Relaxed point defects in CrHf2N4 (Pbam)

Each is one defect in a periodic cell, named by the atoms that it adds and removes. Nearby atoms may have rearranged, and its site needn't be the most stable one. Unless it was free, the lattice is the bulk crystal's, which may come from another functional.

One N vacancy (Cr12Hf24N47, net moment 27 μB), relaxed in r2SCAN:
83
Lattice="5.3802 -8.9096 0 5.3802 8.9096 0 -5.3802 0 9.368" pbc="T T T"
N 4.746 -7.163 0.004
N 6.041 -1.866 0.013
N 6.097 7.208 0.035
N 1.976 2.538 0.06
Hf 5.89 -5.934 1.561
N 4.036 -4.912 1.561
N 6.793 -4.026 1.561
Hf 4.94 -2.988 1.561
Hf 2.285 -1.741 1.561
Hf 7.55 -1.571 1.561
N 9.566 -0.422 1.561
N 3.72 -0.228 1.561
N 6.723 0.387 1.561
Hf 8.607 1.512 1.561
Hf 3.363 1.816 1.561
Hf 5.986 2.985 1.561
N 4.054 4.053 1.561
N 6.779 4.94 1.561
Hf 4.873 6.067 1.561
N 2.038 -6.307 3.127
Cr 2.696 -4.46 3.148
N 3.419 -2.627 3.124
N 6.041 -1.866 3.11
N 0.716 -1.702 3.088
Cr 5.401 0.023 3.141
N -0.634 1.747 3.118
N 1.976 2.538 3.063
Cr 2.706 4.452 3.127
N 3.396 6.304 3.13
N 4.77 1.899 3.152
Cr -0.217 -0.072 3.447
N 1.266 0.425 4.646
Hf 3.143 -7.242 4.715
N 4.005 -4.93 4.68
N 1.37 -4.012 4.656
Hf 4.854 -2.963 4.69
Hf -0.505 -2.94 4.691
Hf 2.202 -1.542 4.681
N -1.358 -0.417 4.665
N 4.054 -0.393 4.702
N 6.71 0.384 4.687
Hf 3.208 1.553 4.65
Hf 0.512 2.875 4.683
Hf 5.857 2.941 4.696
N 3.991 4.028 4.692
N 1.375 4.867 4.673
Hf 2.119 7.262 4.683
N -1.99 -2.61 6.237
N 0.679 -1.854 6.236
Cr 5.418 0.018 6.156
N 4.693 1.849 6.236
N 1.991 2.595 6.23
Cr 2.678 4.454 6.225
N 1.991 -6.314 6.261
Cr 2.678 -4.456 6.266
N 3.39 -2.61 6.254
Cr 0.037 0.018 6.335
N -0.687 1.849 6.255
N 0.679 7.056 6.254
Hf 0.512 -6.035 7.808
N -1.375 -4.93 7.811
N 1.375 -4.043 7.818
Hf -0.526 -2.963 7.801
Hf 2.119 -1.648 7.808
Hf -3.179 -1.542 7.81
N -1.326 -0.393 7.789
N 4.022 -0.417 7.826
N -4.114 0.425 7.845
N 1.329 0.384 7.804
Hf -2.172 1.553 7.84
Hf 3.143 1.667 7.776
Hf 0.477 2.941 7.795
N -1.389 4.028 7.799
N 1.37 4.897 7.835
Hf -0.505 5.97 7.8
Cr 5.163 -0.072 9.043
Cr 0.021 0.023 9.35
N -0.61 1.899 9.339
Cr 2.696 4.449 9.342
N -1.961 -2.627 9.367
N 3.396 -2.606 9.361
N 2.038 2.603 9.364
Cr -2.674 4.452 9.364
